Relaxed point defects in Ba2Cu2O3 (C2/m)

Each is one defect in a periodic cell, named by the atoms that it adds and removes. Nearby atoms may have rearranged, and its site needn't be the most stable one. Unless it was free, the lattice is the bulk crystal's, which may come from another functional.

One Ba vacancy (Ba15Cu16O24, charge -2), loosely relaxed in r2SCAN:
55
Lattice="1.2656 8.1464 -5.4384 1.2656 -8.1464 -5.4384 -12.0748 0 -5.4462" pbc="T T T"
O -8.393 0.002 -13.347
Cu -9.451 -4.063 -12.072
Cu -9.583 0 -12.083
Cu -9.45 4.058 -12.068
O -4.09 -2.356 -10.724
O -10.793 0.001 -10.732
O -4.091 2.354 -10.726
Cu -5.484 -5.942 -9.899
Cu -5.484 5.94 -9.895
Cu 1.134 -0.002 -9.741
Cu -5.5 -2.081 -9.629
Cu -5.503 2.077 -9.633
Ba -2.798 -0.002 -9.367
Ba -9.397 -6.115 -9.338
Ba -9.306 -2.036 -9.327
Ba -9.307 2.029 -9.327
Ba -9.395 6.115 -9.337
Ba -2.719 -4.152 -9.25
Ba -2.718 4.147 -9.246
O -6.998 -5.605 -9.117
O -6.995 5.621 -9.1
O -0.287 -0.002 -8.685
O -0.226 -4.093 -8.607
O -0.224 4.084 -8.607
O -6.896 -1.989 -8.54
O -6.896 1.984 -8.541
O -9.328 -4.066 -7.705
O -2.558 -2.028 -7.718
O -9.276 -0.002 -7.674
O -2.557 2.024 -7.717
O -9.327 4.063 -7.707
O -2.61 -6.111 -7.514
O -2.61 6.107 -7.514
Ba -6.835 -4.19 -7.06
Ba -6.833 4.186 -7.057
Ba -0.131 -6.122 -6.984
Ba -0.122 -2.017 -7.034
Ba -0.123 2.014 -7.033
Ba -0.133 6.114 -6.984
Ba -6.796 -0.002 -6.922
Cu -3.934 -2.011 -6.613
Cu -10.705 -0.002 -6.65
Cu -3.931 2.002 -6.61
Cu -4.032 -6.033 -6.479
Cu -4.031 6.03 -6.478
O 1.239 -4.031 -5.46
O 1.24 4.024 -5.456
O -5.21 -1.871 -5.348
O -5.209 1.861 -5.348
Cu -0.112 -4.035 -4.262
Cu -0.112 4.028 -4.26
Cu -0.183 0 -4.233
Ba -4.133 -0.004 -3.686
O -1.604 -0.003 -3.193
O -0.085 -0.004 -0.125

One Ba vacancy (Ba15Cu16O24, charge -1, atomic moments summing to 1 μB), loosely relaxed in r2SCAN:
55
Lattice="1.2656 8.1464 -5.4384 1.2656 -8.1464 -5.4384 -12.0748 0 -5.4462" pbc="T T T"
O -8.409 0.003 -13.346
Cu -9.453 -4.061 -12.073
Cu -9.579 0 -12.074
Cu -9.453 4.057 -12.07
O -10.803 0.003 -10.753
O -4.099 -2.347 -10.735
O -4.096 2.343 -10.735
Cu -5.48 -5.949 -9.888
Cu -5.48 5.943 -9.885
Cu 1.146 -0.002 -9.739
Cu -5.483 -2.084 -9.62
Cu -5.485 2.077 -9.627
Ba -9.397 -6.103 -9.366
Ba -2.756 -0.003 -9.357
Ba -9.392 6.102 -9.364
Ba -2.707 -4.161 -9.252
Ba -9.315 -2.04 -9.317
Ba -9.313 2.035 -9.316
Ba -2.706 4.155 -9.251
O -6.987 -5.597 -9.108
O -6.984 5.611 -9.092
O -0.266 -0.002 -8.67
O -0.227 -4.1 -8.605
O -0.226 4.092 -8.606
O -6.882 -1.993 -8.548
O -6.88 1.987 -8.55
O -9.327 -4.069 -7.703
O -2.578 -2.032 -7.728
O -9.283 -0.001 -7.694
O -2.575 2.029 -7.728
O -9.327 4.067 -7.706
O -2.627 -6.113 -7.519
O -2.627 6.109 -7.518
Ba -0.135 -6.124 -6.969
Ba -6.842 -4.174 -7.046
Ba -0.137 -2.027 -7.033
Ba -0.136 2.024 -7.031
Ba -6.842 4.172 -7.048
Ba -0.135 6.117 -6.967
Ba -6.829 -0.002 -6.92
Cu -10.702 -0.002 -6.657
Cu -3.944 -2.007 -6.616
Cu -3.938 1.998 -6.613
Cu -4.038 -6.034 -6.479
Cu -4.037 6.031 -6.475
O 1.241 -4.032 -5.456
O 1.243 4.026 -5.451
O -5.221 -1.88 -5.356
O -5.22 1.873 -5.358
Cu -0.113 -4.032 -4.261
Cu -0.113 4.026 -4.259
Cu -0.161 -0.001 -4.216
Ba -4.113 -0.003 -3.698
O -1.59 -0.004 -3.193
O -0.072 -0.006 -0.122

One Cu vacancy (Ba16Cu15O24, charge -1), relaxed in r2SCAN:
55
Lattice="1.2656 8.1464 -5.4384 1.2656 -8.1464 -5.4384 -12.0748 0 -5.4462" pbc="T T T"
O -7.978 -0.001 -13.111
Ba -5.613 -0.001 -12.482
Cu -9.43 -4.157 -12.071
Cu -9.43 4.156 -12.072
O -4.099 -2.09 -10.837
O -4.099 2.09 -10.837
Cu 1.151 0 -9.776
Cu -5.511 -6.093 -9.708
Cu -5.515 -2.031 -9.718
Cu -5.515 2.03 -9.718
Cu -5.51 6.091 -9.709
Ba -9.392 -1.951 -9.468
Ba -9.389 1.95 -9.472
Ba -2.68 -4.039 -9.293
Ba -2.713 0 -9.299
Ba -2.681 4.038 -9.294
Ba -9.416 -6.172 -9.196
Ba -9.415 6.169 -9.198
O -6.93 -1.997 -8.677
O -0.241 0 -8.706
O -6.929 1.996 -8.676
O -6.902 -6.058 -8.631
O -0.222 -4.028 -8.623
O -0.223 4.025 -8.623
O -6.9 6.053 -8.631
O -2.633 -6.072 -7.688
O -9.316 -3.965 -7.727
O -9.277 0.002 -7.729
O -9.318 3.964 -7.728
O -2.634 6.073 -7.688
O -2.574 -2.01 -7.643
O -2.576 2.011 -7.643
Ba -0.156 -6.077 -7.005
Ba -6.864 -4.021 -7.034
Ba -0.068 -1.953 -6.988
Ba -6.849 0 -7.023
Ba -0.071 1.953 -6.988
Ba -6.866 4.019 -7.032
Ba -0.156 6.076 -7.005
Cu -10.686 0 -6.671
Cu -4.028 -6.093 -6.616
Cu -3.988 -2.031 -6.592
Cu -3.99 2.03 -6.593
Cu -4.028 6.092 -6.615
O 1.25 -3.995 -5.474
O -5.41 -2.036 -5.466
O -12.049 -0.001 -5.477
O -5.411 2.035 -5.465
O 1.249 3.994 -5.476
O 1.127 0 -5.335
Cu -0.104 -4.103 -4.272
Cu -0.103 4.101 -4.272
Cu -0.22 0 -4.16
Ba -4.022 -0.001 -3.83
O -1.626 -0.001 -3.08

One interstitial O atom (Ba16Cu16O25, charge -2), loosely relaxed in r2SCAN:
57
Lattice="1.2656 8.1464 -5.4384 1.2656 -8.1464 -5.4384 -12.0748 0 -5.4462" pbc="T T T"
O -8.122 -0.072 -13.126
Ba -5.609 -0.019 -12.378
Cu -9.508 -0.01 -12.055
Cu -9.399 4.073 -12.119
Cu -9.425 -4.074 -12.024
O -4.078 -1.723 -10.859
O -4.152 2.087 -10.867
O -10.738 4.073 -10.891
Cu -5.527 -6.184 -9.661
Cu -5.526 -1.968 -9.663
Cu 1.098 -0.008 -9.7
Cu -5.545 2.102 -9.696
Cu -5.545 6.043 -9.692
O -5.374 -4.074 -9.584
Ba -9.418 -6.172 -9.31
Ba -2.846 -4.076 -9.344
Ba -9.424 -1.976 -9.309
Ba -2.807 0.036 -9.259
Ba -9.32 2.064 -9.314
Ba -2.768 4.07 -9.325
Ba -9.318 6.075 -9.315
O -7.052 -6.362 -8.68
O -0.195 -4.074 -8.656
O -7.054 -1.792 -8.684
O -0.292 0.016 -8.622
O -6.908 2.086 -8.57
O -0.26 4.071 -8.649
O -6.908 6.059 -8.566
O -9.281 -4.074 -7.773
O -9.385 0.07 -7.687
O -2.597 6.032 -7.652
O -2.615 -6.11 -7.647
O -2.615 -2.037 -7.645
O -2.595 2.113 -7.648
O -9.289 4.072 -7.648
Ba -6.645 -4.076 -7.374
Ba -0.169 -6.102 -7.038
Ba -0.168 -2.046 -7.038
Ba -0.16 2.049 -7.01
Ba -0.16 6.095 -7.01
Ba -6.874 0.018 -6.944
Ba -6.799 4.07 -6.795
Cu -4.034 -6.118 -6.599
Cu -4.035 -2.031 -6.597
Cu -10.771 0.006 -6.617
Cu -3.991 1.968 -6.578
Cu -3.992 6.177 -6.579
O 1.198 -4.074 -5.502
O -5.42 -2.087 -5.429
O 1.201 0.072 -5.432
O -5.348 1.723 -5.423
O 1.205 8.07 -5.431
Cu -0.124 -4.074 -4.274
Cu -0.169 0.005 -4.26
Cu -0.072 4.074 -4.293
Ba -4.073 -0.035 -3.822
O -1.558 -0.022 -3.181

One interstitial O atom (Ba16Cu16O25, charge -1, atomic moments summing to 0.9 μB), loosely relaxed in r2SCAN:
57
Lattice="1.2656 8.1464 -5.4384 1.2656 -8.1464 -5.4384 -12.0748 0 -5.4462" pbc="T T T"
O -8.106 -0.046 -13.122
Ba -5.621 -0.01 -12.374
Cu -9.496 -0.002 -12.052
Cu -9.392 4.073 -12.106
Cu -9.417 -4.076 -12.029
O -4.156 2.087 -10.886
O -10.742 4.073 -10.891
O -4.115 -1.74 -10.843
Cu -5.528 -6.051 -9.672
Cu -5.526 -2.1 -9.671
Cu 1.101 0 -9.695
Cu -5.537 2.074 -9.706
Cu -5.538 6.066 -9.706
O -5.411 -4.073 -9.622
Ba -9.427 -6.146 -9.309
Ba -2.763 -4.075 -9.336
Ba -9.424 -2.003 -9.312
Ba -2.781 0.039 -9.265
Ba -9.354 2.071 -9.31
Ba -2.75 4.071 -9.319
Ba -9.355 6.072 -9.307
O -7.011 -6.328 -8.681
O -0.196 -4.076 -8.652
O -7.007 -1.817 -8.678
O -0.291 0.024 -8.617
O -6.906 2.037 -8.593
O -0.259 4.071 -8.646
O -6.907 6.102 -8.593
O -2.624 -6.113 -7.67
O -9.265 -4.072 -7.75
O -2.625 -2.035 -7.67
O -9.375 0.045 -7.687
O -9.279 4.07 -7.654
O -2.625 2.101 -7.636
O -2.625 6.044 -7.636
Ba -6.694 -4.074 -7.283
Ba -0.162 -6.093 -7.033
Ba -0.162 -2.055 -7.033
Ba -0.161 2.062 -6.999
Ba -0.161 6.081 -6.997
Ba -6.894 0.007 -6.929
Ba -6.803 4.071 -6.911
Cu -4.031 -6.115 -6.609
Cu -4.032 -2.034 -6.609
Cu -10.763 0.001 -6.614
Cu -4.02 1.984 -6.564
Cu -4.02 6.161 -6.564
O 1.219 -4.075 -5.484
O -5.423 -2.089 -5.448
O 1.211 0.059 -5.427
O -5.381 1.741 -5.405
O 1.212 8.084 -5.425
Cu -0.124 -4.075 -4.273
Cu -0.165 -0.003 -4.256
Cu -0.067 4.072 -4.285
Ba -4.046 -0.042 -3.828
O -1.556 -0.028 -3.177

One interstitial Ba atom (Ba17Cu16O24, charge +2), loosely relaxed in r2SCAN:
57
Lattice="1.2656 8.1464 -5.4384 1.2656 -8.1464 -5.4384 -12.0748 0 -5.4462" pbc="T T T"
O -9.545 -0.1 -16.162
Ba -8.441 1.795 -14.252
Cu -9.955 -4.074 -12.803
O -7.959 -0.276 -12.841
Ba -5.444 -0.003 -12.538
Cu -9.427 4.074 -12.009
Cu -9.386 -0.18 -11.807
O -4.093 2.036 -11.008
O -4.081 -2.003 -10.859
O -10.499 -4.081 -10.746
O -10.807 0.097 -10.728
Ba -7.932 -4.075 -10.527
Cu -5.519 -6.093 -9.763
Cu -5.519 -2.055 -9.766
Cu -5.44 1.997 -9.81
Cu -5.436 6.145 -9.808
Cu 1.121 -0.111 -9.584
Ba -2.605 4.072 -9.408
Ba -2.441 -4.077 -9.334
Ba -2.689 0.002 -9.315
Ba -9.329 2.079 -9.277
Ba -9.327 6.066 -9.273
O -7.061 -2.126 -8.851
O -7.063 -6.024 -8.849
Ba -9.702 -1.797 -8.824
O -6.835 2.002 -8.74
O -0.141 4.073 -8.733
O -6.833 6.138 -8.74
O -0.265 -0.04 -8.52
O 0.239 -4.075 -8.153
O -2.549 -6.056 -7.752
O -2.549 -2.091 -7.754
O -2.625 2.092 -7.727
O -2.623 6.056 -7.726
O -9.24 -4.072 -7.582
O -9.31 4.071 -7.58
O -9.229 0.271 -7.402
Ba -6.467 4.071 -7.315
Ba -6.711 0.001 -7.097
Ba -6.761 -4.074 -6.98
Ba -0.182 2.078 -6.998
Ba -0.18 6.069 -6.998
Ba -0.212 -6.224 -6.755
Ba -0.212 -1.925 -6.752
Cu -3.951 -6.098 -6.697
Cu -3.95 -2.049 -6.697
Cu -3.977 2.037 -6.609
Cu -3.974 6.108 -6.607
Cu -10.652 0.174 -6.361
O -5.357 -2.035 -5.57
O 1.151 4.069 -5.561
O -5.351 1.997 -5.424
Cu 0.081 -4.076 -4.248
Cu 0.011 4.074 -4.161
Cu -0.142 0.109 -4.148
Ba -3.951 -0.002 -3.877
O -1.527 0.037 -3.084

One interstitial Ba atom (Ba17Cu16O24, charge +3, atomic moments summing to 1 μB), loosely relaxed in r2SCAN:
57
Lattice="1.2656 8.1464 -5.4384 1.2656 -8.1464 -5.4384 -12.0748 0 -5.4462" pbc="T T T"
O -9.541 -0.117 -16.169
Ba -8.426 1.769 -14.275
O -7.959 -0.28 -12.846
Cu -10.013 -4.075 -12.726
Ba -5.439 -0.005 -12.512
Cu -9.453 4.074 -12.007
Cu -9.393 -0.174 -11.824
O -4.103 2.057 -10.997
O -4.078 -2.034 -10.858
O -10.433 -4.08 -10.797
O -10.805 0.113 -10.734
Ba -7.841 -4.076 -10.483
Cu -5.441 2.014 -9.791
Cu -5.439 6.13 -9.789
Cu -5.504 -6.099 -9.74
Cu -5.504 -2.049 -9.743
Cu 1.124 -0.131 -9.592
Ba -2.505 -4.076 -9.351
Ba -2.582 4.072 -9.427
Ba -2.709 0.018 -9.336
Ba -9.301 2.067 -9.274
Ba -9.3 6.077 -9.272
O -7.05 -6.024 -8.826
O -7.049 -2.126 -8.827
Ba -9.687 -1.77 -8.843
O -0.054 4.074 -8.781
O -6.831 2.01 -8.714
O -6.83 6.132 -8.714
O -0.276 -0.043 -8.547
O 0.307 -4.075 -8.085
O -2.586 -6.066 -7.777
O -2.587 -2.081 -7.778
O -2.608 2.097 -7.721
O -2.605 6.049 -7.719
O -9.301 -4.071 -7.62
O -9.42 4.072 -7.544
O -9.229 0.276 -7.408
Ba -6.412 4.072 -7.293
Ba -6.707 0.005 -7.071
Ba -0.157 2.066 -7.038
Ba -0.155 6.079 -7.037
Ba -6.801 -4.074 -6.925
Ba -0.281 -6.282 -6.759
Ba -0.284 -1.867 -6.759
Cu -3.99 -6.087 -6.721
Cu -3.99 -2.061 -6.72
Cu -3.953 2.037 -6.593
Cu -3.951 6.107 -6.592
Cu -10.66 0.169 -6.381
O -5.368 -2.057 -5.558
O 1.139 4.068 -5.533
O -5.344 2.03 -5.419
Cu 0.115 -4.075 -4.36
Cu -0.141 0.129 -4.156
Cu 0.049 4.073 -4.122
Ba -3.973 -0.02 -3.897
O -1.54 0.04 -3.11

One interstitial Cu atom (Ba16Cu17O24, charge +1), loosely relaxed in r2SCAN:
57
Lattice="1.2656 8.1464 -5.4384 1.2656 -8.1464 -5.4384 -12.0748 0 -5.4462" pbc="T T T"
O -7.999 0.058 -13.091
Ba -5.509 0.107 -12.579
Cu -9.354 -4.071 -11.998
Cu -9.412 0.015 -12.032
Cu -9.464 4.073 -12.001
O -4.136 -1.731 -10.993
O -4.2 2.095 -10.951
Cu -5.5 -6.125 -9.878
Cu -5.501 -2.025 -9.87
Cu 1.144 -0.002 -9.715
Cu -5.481 1.927 -9.674
Cu -5.479 6.223 -9.674
Cu -6.792 -4.075 -9.371
Ba -2.669 0.018 -9.354
Ba -2.651 4.077 -9.354
Ba -9.534 -6.105 -9.294
Ba -2.753 -4.075 -9.342
Ba -9.532 -2.042 -9.29
Ba -9.463 6.132 -9.252
Ba -9.461 2.016 -9.248
O -6.941 -5.859 -8.845
O -6.939 -2.294 -8.834
O -6.94 1.985 -8.693
O -6.94 6.161 -8.695
O -0.319 -4.075 -8.644
O -0.233 -0.001 -8.625
O -0.211 4.074 -8.625
O -2.662 -6.11 -7.732
O -2.662 -2.034 -7.735
O -9.263 -0.057 -7.652
O -2.593 2.076 -7.733
O -2.597 6.075 -7.726
O -9.344 -4.074 -7.649
O -9.224 4.076 -7.64
Ba -6.776 -0.104 -7.135
Ba -6.726 4.073 -7.145
Ba -0.178 -6.108 -7.022
Ba -0.179 -2.039 -7.022
Ba -0.147 2.034 -6.991
Ba -0.148 6.114 -6.99
Cu -4.003 1.984 -6.688
Cu -4.009 6.167 -6.684
Cu -4.042 -6.099 -6.641
Cu -4.04 -2.046 -6.64
Cu -10.676 -0.015 -6.594
Ba -7.066 -4.07 -6.527
O -5.393 1.737 -5.555
O 1.252 -4.074 -5.484
O -5.46 -2.091 -5.508
O 1.263 -8.109 -5.441
O 1.264 -0.04 -5.438
O 1.246 4.073 -5.374
Cu -0.117 -4.072 -4.294
Cu -0.122 0.002 -4.276
Cu -0.168 4.073 -4.25
Ba -3.934 -0.017 -3.913
O -1.499 0 -3.187

O in place of one Ba atom (Ba15Cu16O25, charge -2), loosely relaxed in r2SCAN:
56
Lattice="1.2656 8.1464 -5.4384 1.2656 -8.1464 -5.4384 -12.0748 0 -5.4462" pbc="T T T"
O -8.984 0.027 -13.621
O -7.451 0.016 -13.444
Cu -9.446 -3.981 -12.078
Cu -9.438 3.968 -12.065
Cu -9.745 -0.002 -12.023
O -10.796 -3.984 -10.879
O -4.081 -2.351 -10.7
O -4.096 2.298 -10.716
O -10.584 -0.017 -10.461
Cu -5.423 -5.842 -9.964
Cu -5.431 5.844 -9.944
Cu 1.155 -0.007 -9.747
Cu -5.474 2.035 -9.565
Ba -9.301 -6.062 -9.468
Cu -5.451 -2.065 -9.544
Ba -9.315 6.09 -9.457
O -6.958 -5.273 -9.377
Ba -2.728 -0.023 -9.36
O -6.963 5.406 -9.261
Ba -2.69 -4.174 -9.25
Ba -9.215 -2.07 -9.222
Ba -9.217 2.046 -9.235
Ba -2.711 4.126 -9.245
O -0.196 -4.089 -8.592
O -0.204 -0.013 -8.603
O -0.215 4.035 -8.627
O -6.829 -1.983 -8.43
O -6.832 1.989 -8.423
O -9.298 -4.167 -7.675
O -2.538 -2.054 -7.737
O -2.556 2.01 -7.737
O -9.33 4.154 -7.719
O -9.207 -0.002 -7.574
O -2.589 -6.105 -7.48
O -2.581 6.042 -7.473
Ba -6.8 -4.261 -7.067
Ba -0.109 -6.136 -6.991
Ba -0.136 -2.055 -7.011
Ba -0.15 2.032 -7.01
Ba -6.847 4.263 -7.033
Ba -0.111 6.084 -7
Ba -6.73 -0.006 -6.84
Cu -10.703 -0.007 -6.657
Cu -3.9 -2.036 -6.612
Cu -3.908 1.982 -6.602
Cu -4.014 -6.051 -6.451
Cu -3.998 6.006 -6.434
O 1.225 4.007 -5.49
O -5.13 -1.887 -5.305
O -5.124 1.801 -5.281
Cu -0.092 -4.05 -4.265
Cu -0.094 -0.015 -4.154
Cu -0.072 4.015 -4.235
Ba -4.129 -0.038 -3.615
O -1.593 -0.018 -3.233
O -0.141 -0.024 -0.219

O in place of one Ba atom (Ba15Cu16O25, charge -4), loosely relaxed in r2SCAN:
56
Lattice="1.2656 8.1464 -5.4384 1.2656 -8.1464 -5.4384 -12.0748 0 -5.4462" pbc="T T T"
Ba -7.945 -1.903 -14.072
O -8.731 0.465 -13.523
Cu -9.505 -4.155 -12.233
Cu -9.73 0.162 -12.141
Cu -9.405 4.113 -12.13
O -7.301 -2.194 -11.49
O -4.052 -2.224 -10.774
O -10.826 -0.166 -10.753
O -4.038 2.379 -10.723
Cu -5.715 -1.977 -9.888
Cu -5.432 -5.989 -9.786
Cu 1.176 0.055 -9.824
Cu -5.42 5.919 -9.814
Ba -9.322 -5.916 -9.579
Ba -9.007 -2.022 -9.578
Cu -5.453 2.071 -9.636
Ba -9.161 1.929 -9.505
Ba -2.856 -0.017 -9.4
Ba -2.755 -4.012 -9.271
Ba -2.701 4.177 -9.215
O -6.942 5.483 -9.116
O -6.94 -5.755 -8.962
O -0.295 0.018 -8.811
O -0.226 -3.993 -8.741
O -0.204 4.126 -8.687
O -6.814 1.911 -8.527
O -6.709 -2.008 -8.328
O -9.432 3.711 -7.896
O -9.313 -4 -7.817
O -9.228 -0.022 -7.759
O -2.567 -1.964 -7.684
O -2.571 2.026 -7.731
O -2.57 -5.984 -7.533
O -2.502 6.126 -7.483
Ba -0.116 2.048 -7.15
Ba -0.084 -6.036 -7.09
Ba -0.113 -1.965 -7.127
Ba -6.889 -4.161 -7.006
Ba -0.006 6.155 -7.014
Ba -6.827 -0.019 -6.872
Ba -6.963 4.176 -6.931
Cu -10.638 -0.006 -6.701
Cu -3.915 2.021 -6.583
Cu -4.013 6.05 -6.557
Cu -3.983 -5.948 -6.485
Cu -3.909 -1.95 -6.535
O 1.232 -3.895 -5.577
O 1.222 3.918 -5.607
O -5.161 1.957 -5.283
O -5.147 -1.818 -5.235
Cu -0.103 -3.979 -4.364
Cu -0.19 0.011 -4.256
Cu -0.051 4.087 -4.335
Ba -4.111 0.049 -3.613
O -1.612 0.056 -3.217
O -0.063 0.155 -0.24

O in place of one Ba atom (Ba15Cu16O25, charge -1, atomic moments summing to 1 μB), loosely relaxed in r2SCAN:
56
Lattice="1.2656 8.1464 -5.4384 1.2656 -8.1464 -5.4384 -12.0748 0 -5.4462" pbc="T T T"
O -8.959 0.015 -13.611
O -7.436 0.005 -13.416
Cu -9.445 -3.99 -12.075
Cu -9.441 3.977 -12.069
Cu -9.745 -0.003 -12.029
O -10.794 -3.995 -10.874
O -4.092 -2.31 -10.708
O -4.108 2.272 -10.723
O -10.616 -0.02 -10.481
Cu -5.417 -5.821 -9.964
Cu -5.423 5.818 -9.944
Cu 1.166 -0.009 -9.749
Cu -5.46 2.035 -9.56
Ba -9.291 -6.073 -9.472
Cu -5.443 -2.057 -9.549
Ba -9.304 6.082 -9.462
O -6.949 -5.249 -9.385
Ba -2.687 -0.017 -9.352
Ba -2.671 4.113 -9.25
O -6.954 5.341 -9.295
Ba -2.649 -4.156 -9.245
Ba -9.208 -2.074 -9.245
Ba -9.214 2.048 -9.248
O -0.185 -4.088 -8.575
O -0.191 -0.014 -8.603
O -0.204 4.04 -8.607
O -6.801 -1.996 -8.426
O -6.81 1.993 -8.426
O -9.311 -4.161 -7.692
O -2.566 -2.042 -7.739
O -2.575 2.009 -7.744
O -9.332 4.143 -7.72
O -9.207 -0.005 -7.611
O -2.612 -6.088 -7.481
O -2.609 6.04 -7.481
Ba -6.841 -4.272 -7.062
Ba -0.122 -6.132 -6.974
Ba -0.158 -2.058 -6.991
Ba -0.165 2.037 -6.999
Ba -6.868 4.253 -7.043
Ba -0.117 6.089 -6.987
Ba -6.775 -0.006 -6.834
Cu -10.697 -0.006 -6.683
Cu -3.901 -2.025 -6.592
Cu -3.914 1.985 -6.601
Cu -4.038 -6.046 -6.462
Cu -4.03 6.019 -6.455
O 1.245 3.996 -5.466
O -5.146 -1.883 -5.31
O -5.136 1.822 -5.295
Cu -0.08 -4.053 -4.247
Cu -0.066 4.012 -4.226
Cu -0.107 -0.008 -4.14
Ba -4.107 -0.025 -3.611
O -1.604 -0.011 -3.21
O -0.102 -0.022 -0.197

O in place of one Ba atom (Ba15Cu16O25, charge -3, atomic moments summing to 0.9 μB), relaxed in r2SCAN:
56
Lattice="1.2656 8.1464 -5.4384 1.2656 -8.1464 -5.4384 -12.0748 0 -5.4462" pbc="T T T"
O -8.667 0.142 -13.643
Cu -9.46 -4.059 -12.244
Cu -9.644 0.034 -12.21
Cu -9.441 4.081 -12.141
O -10.746 -3.967 -10.954
O -7.164 -2.482 -10.976
O -10.734 -0.086 -10.769
O -4.101 -2.205 -10.675
O -4.017 2.33 -10.683
Cu -5.456 6.002 -9.872
Cu -5.428 -5.914 -9.801
Cu -5.755 -2.098 -9.813
Cu 1.173 0.054 -9.815
Cu -5.459 2.07 -9.62
Ba -9.268 -6.005 -9.499
Ba -9.217 1.967 -9.477
Ba -9.101 -2.039 -9.418
Ba -2.784 0.023 -9.356
Ba -9.427 6.141 -9.406
Ba -2.725 -4.053 -9.249
Ba -2.717 4.173 -9.215
O -7.038 5.675 -9.237
O -6.898 -5.759 -8.896
O -0.262 0.025 -8.754
O -0.221 -4.023 -8.682
O -0.207 4.118 -8.731
O -6.862 1.968 -8.556
O -6.646 -1.97 -8.228
O -9.449 3.971 -8.014
O -9.294 -4.095 -7.742
O -2.573 -1.973 -7.695
O -9.221 0.06 -7.725
O -2.536 2.048 -7.699
O -2.558 -6.005 -7.518
O -2.606 6.145 -7.472
Ba -0.075 -6.065 -7.07
Ba -0.114 -1.979 -7.09
Ba -0.092 2.061 -7.141
Ba -6.972 4.302 -7.097
Ba -0.102 6.164 -7.081
Ba -6.85 -4.191 -6.953
Ba -6.815 0.081 -6.834
Cu -10.671 0.044 -6.736
Cu -3.913 2.056 -6.593
Cu -3.971 -5.967 -6.469
Cu -3.908 -1.949 -6.538
Cu -4.058 6.059 -6.469
O 1.177 4.12 -5.62
O -5.174 1.97 -5.311
O -5.121 -1.838 -5.212
Cu -0.069 -3.994 -4.362
Cu -0.136 0.014 -4.296
Cu -0.103 4.09 -4.34
Ba -4.113 0.07 -3.64
O -1.586 0.064 -3.291
O -0.096 0.017 -0.272

O in place of one Cu atom (Ba16Cu15O25, charge -1), relaxed in r2SCAN:
56
Lattice="1.2656 8.1464 -5.4384 1.2656 -8.1464 -5.4384 -12.0748 0 -5.4462" pbc="T T T"
O -9.453 -0.003 -13.32
O -8.037 -0.003 -12.795
Ba -5.547 0.001 -12.415
Cu -9.42 -4.16 -12.068
Cu -9.42 4.159 -12.069
O -10.76 4.065 -10.851
O -10.756 -4.07 -10.845
O -4.081 -1.979 -10.809
O -4.082 1.98 -10.811
Cu 1.149 -0.001 -9.787
Cu -5.541 -6.094 -9.7
Cu -5.511 -2.042 -9.707
Cu -5.511 2.04 -9.707
Cu -5.539 6.094 -9.701
Ba -9.398 -1.952 -9.438
Ba -9.391 1.95 -9.443
Ba -2.654 -4.001 -9.252
Ba -2.657 3.997 -9.254
Ba -9.481 -6.175 -9.198
Ba -2.708 0.002 -9.189
Ba -9.48 6.174 -9.202
O -6.929 -2.032 -8.673
O -0.265 0 -8.72
O -6.927 2.031 -8.672
O -6.934 -6.142 -8.611
O -0.205 -4.029 -8.6
O -0.208 4.025 -8.605
O -6.932 6.138 -8.611
O -2.666 -6.052 -7.716
O -9.315 -4.009 -7.737
O -9.225 0.003 -7.686
O -9.318 4.009 -7.74
O -2.667 6.054 -7.717
O -2.523 -2.026 -7.541
O -2.525 2.029 -7.54
Ba -0.188 -6.09 -6.99
Ba -6.864 -4.046 -7.048
Ba 0.055 -1.911 -7
Ba -6.808 0.002 -7.029
Ba 0.051 1.911 -7.001
Ba -6.867 4.042 -7.048
Ba -0.187 6.087 -6.989
Cu -10.672 0.001 -6.677
Cu -4.028 -6.105 -6.609
Cu -4.029 6.104 -6.608
Cu -3.97 -2.061 -6.535
Cu -3.972 2.062 -6.534
O -5.455 -2.092 -5.481
O -5.457 2.089 -5.481
O 1.127 0 -5.218
Cu -0.092 -4.098 -4.255
Cu -0.089 4.093 -4.251
Cu -0.263 0.001 -4.114
Ba -4.05 0.001 -3.834
O -1.697 -0.002 -3.073
O -0.034 -0.005 -0.14

O in place of one Cu atom (Ba16Cu15O25, charge -3), relaxed in r2SCAN:
56
Lattice="1.2656 8.1464 -5.4384 1.2656 -8.1464 -5.4384 -12.0748 0 -5.4462" pbc="T T T"
Ba -8.312 -1.759 -14.235
Ba -8.311 1.76 -14.236
Ba -5.201 -0.002 -12.564
O -7.499 -0.001 -12.525
Cu -9.433 -4.165 -12.012
Cu -9.433 4.162 -12.008
O -4.1 -2.211 -10.862
O -4.097 2.207 -10.86
Cu 1.021 -0.004 -9.932
Cu -5.524 -2.116 -9.754
Cu -5.522 2.115 -9.754
Cu -5.514 -6.031 -9.714
Cu -5.519 6.03 -9.718
Ba -9.359 -1.933 -9.477
Ba -9.355 1.928 -9.485
Ba -2.594 -3.999 -9.245
Ba -2.99 -0.001 -9.201
O -0.661 -0.004 -9.246
Ba -2.596 4.001 -9.248
O -6.93 -6.04 -8.674
O -6.935 6.036 -8.677
O -0.161 -4.026 -8.573
O -6.884 -1.999 -8.649
O -6.882 1.997 -8.65
O -0.165 4.023 -8.58
O 1.879 0.009 -8.09
O -2.61 -6.031 -7.686
O -9.328 -3.931 -7.681
O -9.192 0.003 -7.709
O -9.331 3.927 -7.688
O -2.613 6.035 -7.687
O -2.538 -2.021 -7.567
O -2.54 2.023 -7.572
Ba 0.094 -1.761 -7.184
Ba 0.091 1.763 -7.186
Ba -6.876 -4.033 -7.058
Ba -6.879 4.032 -7.059
Ba -6.81 -0.001 -6.997
Ba -0.131 -6.08 -6.908
Ba -0.131 6.078 -6.91
Cu -3.999 -5.97 -6.61
Cu -10.605 -0.001 -6.639
Cu -4.001 5.968 -6.61
Cu -3.95 -2.072 -6.523
Cu -3.95 2.073 -6.524
O 1.219 -3.823 -5.506
O -11.965 -0.007 -5.466
O 1.214 3.823 -5.509
O -5.401 -2.032 -5.443
O -5.402 2.031 -5.446
O 1.113 -0.004 -5.154
Cu -0.084 -4.006 -4.271
Cu -0.084 4.005 -4.268
Cu -0.261 -0.001 -4.046
Ba -4.018 -0.001 -3.77
O -1.683 0.001 -2.986
